Relaxed surfaces of GaMgF3 (Pm-3m)

Miller indices refer to the conventional cell with roughly a = 4.0 Å. A slab's termination, or an adsorbate's site, needn't be the most stable one. Unless it was free, the lattice is the bulk crystal's, which may come from another functional.

A (100) slab (12 F, 4 Ga and 4 Mg atoms), relaxed in r2SCAN with the first 10 atoms held:
20
Lattice="3.9894 0 0 0 3.9894 0 0 0 28.283" pbc="T T F"
F 1.995 0 11.149
F 0 1.995 11.149
Mg 1.995 1.995 11.149
Ga 0 0 13.144
F 1.995 1.995 13.144
F 1.995 0 15.139
F 0 1.995 15.139
Mg 1.995 1.995 15.139
Ga 0 0 17.134
F 1.995 1.995 17.134
F 1.994 0 7.087
F 0 1.995 7.086
Mg 1.995 1.995 7.225
Ga 0.005 3.987 9.072
F 1.993 1.996 9.159
F 1.882 0.023 19.148
Mg 1.997 1.993 19.112
F 3.967 2.106 19.139
F 1.851 2.138 21.076
Ga 0.466 3.537 21.266

A (100) slab (24 F, 8 Ga and 8 Mg atoms), relaxed in r2SCAN:
40
Lattice="3.9894 0 0 0 7.9789 0 0 0 30.2777" pbc="T T F"
Ga 0 7.201 6.918
F 1.995 6.166 7.157
F 0 6.199 8.938
F 0 1.922 9.1
F 1.995 3.965 9.073
Mg 1.995 5.896 9.099
F 1.995 0.07 9.179
Mg 1.995 2.062 9.258
Ga 0 7.971 10.797
F 1.995 6.043 11.078
F 1.995 2.068 11.194
Ga 0 3.882 11.372
F 1.995 4.05 13.033
F 0 2.156 13.109
Mg 1.995 6.033 13.081
F 1.995 0.056 13.203
Mg 1.995 2.027 13.185
F 0 6.105 13.177
Ga 0 7.776 14.909
F 1.995 6.124 15.111
F 1.995 2.134 15.167
Ga 0 3.787 15.369
F 0 2.115 17.1
F 1.995 4.045 17.075
Mg 1.995 6.016 17.093
F 1.995 0.061 17.245
Mg 1.995 2.043 17.197
F 0 6.145 17.169
Ga 0 7.872 18.905
F 1.995 6.057 19.084
F 1.995 2.053 19.2
Ga 0 3.982 19.481
Mg 1.995 6.052 21.02
F 1.995 4.06 21.099
Mg 1.995 1.906 21.179
F 0 5.911 21.178
F 1.995 7.954 21.204
F 0 2.21 21.34
F 1.995 2.177 23.121
Ga 0 3.212 23.36

A (211) slab (21 F, 7 Ga and 7 Mg atoms), relaxed in r2SCAN:
35
Lattice="5.6419 0 0 0 6.9099 0 0 0 25.7207" pbc="T T F"
Ga 0.91 2.02 6.76
F 0.57 0.047 7.027
F 2.565 2.014 8.047
Mg 0.075 5.635 8.291
F 4.241 4.515 8.548
F 1.466 4.461 8.593
Ga 2.828 0.459 9.498
Mg 2.853 3.507 9.482
F 0.01 6.86 9.718
F 4.181 2.179 10.288
F 1.541 2.221 10.458
Mg 0.01 1.179 11.207
F 3.049 4.605 11.191
Ga 5.314 4.623 11.395
F 1.452 0.085 12.128
F 4.339 6.873 12.168
F 0.055 2.303 12.86
Ga 2.545 2.303 12.86
Mg 2.766 5.758 12.86
F 1.452 4.522 13.592
F 4.339 4.644 13.553
Ga 5.314 6.893 14.325
F 3.049 0.002 14.529
Mg 0.01 3.428 14.513
F 1.541 2.386 15.263
F 4.181 2.428 15.433
F 0.01 4.657 16.002
Mg 2.853 1.1 16.239
Ga 2.828 4.148 16.223
F 1.466 0.146 17.128
F 4.241 0.092 17.173
Mg 0.075 5.881 17.43
F 2.565 2.593 17.674
F 0.57 4.559 18.694
Ga 0.91 2.586 18.961

A (310) slab (54 F, 18 Ga and 18 Mg atoms), relaxed in r2SCAN:
90
Lattice="7.9789 0 0 0 12.6157 0 0 0 25.6741" pbc="T T F"
F 5.984 4.227 7.221
F 1.995 10.121 7.403
F 0.082 2.521 7.612
F 3.908 2.521 7.612
Ga 0.307 8.882 7.606
Ga 3.682 8.882 7.606
Mg 5.984 2.347 7.932
Mg 1.995 2.234 8.02
Ga 4.31 5.213 8.143
Ga 7.658 5.213 8.143
F 1.995 0.394 8.166
F 5.984 0.461 8.209
F 1.995 7.639 8.278
F 5.984 6.5 8.54
F 4.018 11.059 8.967
F 7.95 11.059 8.967
Mg 1.995 11.343 9.05
Mg 5.984 11.39 9.164
F 1.995 3.106 9.69
F 5.984 3.205 9.659
F 5.984 9.432 9.66
F 1.995 9.555 9.994
Mg 1.995 7.55 10.309
Mg 5.984 7.539 10.309
F 0.003 7.658 10.25
F 3.987 7.658 10.25
Ga 0.028 1.478 10.644
Ga 3.961 1.478 10.644
F 1.995 5.712 10.92
F 1.995 12.02 10.915
F 5.984 11.968 10.99
F 5.984 5.717 11.057
Ga 0.026 9.98 11.347
Ga 3.963 9.98 11.347
F 0.001 3.66 11.52
F 3.988 3.66 11.52
Mg 1.995 3.862 11.53
Mg 5.984 3.837 11.557
F 1.995 1.867 12.062
F 5.984 1.881 12.123
F 1.995 8.162 12.228
F 5.984 8.177 12.231
F 0 0 12.837
F 3.989 0 12.837
Ga 0 6.308 12.837
Ga 3.989 6.308 12.837
Mg 1.995 12.609 12.817
Mg 5.984 0.006 12.857
F 1.995 4.439 13.443
F 5.984 4.454 13.446
F 1.995 10.735 13.551
F 5.984 10.749 13.613
Mg 1.995 8.779 14.117
Mg 5.984 8.754 14.144
F 3.99 8.956 14.154
F 7.978 8.956 14.154
Ga 4.016 2.635 14.327
Ga 7.953 2.635 14.327
F 1.995 6.899 14.617
F 1.995 0.648 14.684
F 5.984 0.596 14.759
F 5.984 6.904 14.755
Ga 4.017 11.138 15.03
Ga 7.951 11.138 15.03
F 3.992 4.957 15.424
F 7.976 4.957 15.424
Mg 1.995 5.077 15.365
Mg 5.984 5.066 15.365
F 5.984 3.061 15.68
F 1.995 3.184 16.014
F 1.995 9.411 16.015
F 5.984 9.51 15.984
Mg 1.995 1.226 16.51
Mg 5.984 1.273 16.624
F 0.029 1.556 16.707
F 3.961 1.556 16.707
F 1.995 6.116 17.134
F 5.984 4.976 17.396
Ga 0.321 7.402 17.531
Ga 3.669 7.402 17.531
F 1.995 12.154 17.465
F 5.984 12.222 17.508
Mg 1.995 10.269 17.742
Mg 5.984 10.381 17.654
Ga 4.297 3.734 18.068
Ga 7.672 3.734 18.068
F 4.071 10.095 18.062
F 7.897 10.095 18.062
F 5.984 2.494 18.271
F 1.995 8.389 18.453

A (110) slab (18 F, 6 Ga and 6 Mg atoms), relaxed in r2SCAN with the first 18 atoms held:
30
Lattice="3.9894 0 0 0 5.6419 0 0 0 31.2457" pbc="T T F"
Ga 0 0 11.391
F 0 2.821 11.391
Mg 1.995 2.821 11.391
F 1.995 1.41 12.802
F 1.995 4.231 12.802
F 0 0 14.212
Mg 1.995 0 14.212
Ga 0 2.821 14.212
F 1.995 1.41 15.623
F 1.995 4.231 15.623
Ga 0 0 17.033
F 0 2.821 17.033
Mg 1.995 2.821 17.033
F 1.995 1.41 18.444
F 1.995 4.231 18.444
F 0 0 19.854
Mg 1.995 0 19.854
Ga 0 2.821 19.854
F 1.995 1.001 7.096
Ga 0 2.042 7.435
F 0 0.12 8.465
Mg 1.995 5.623 8.749
F 1.995 4.157 9.907
F 1.995 1.362 10.037
F 1.995 4.183 21.209
F 1.995 1.336 21.339
Mg 1.995 2.802 22.497
F 0 2.941 22.78
Ga 0 4.863 23.811
F 1.995 3.822 24.15
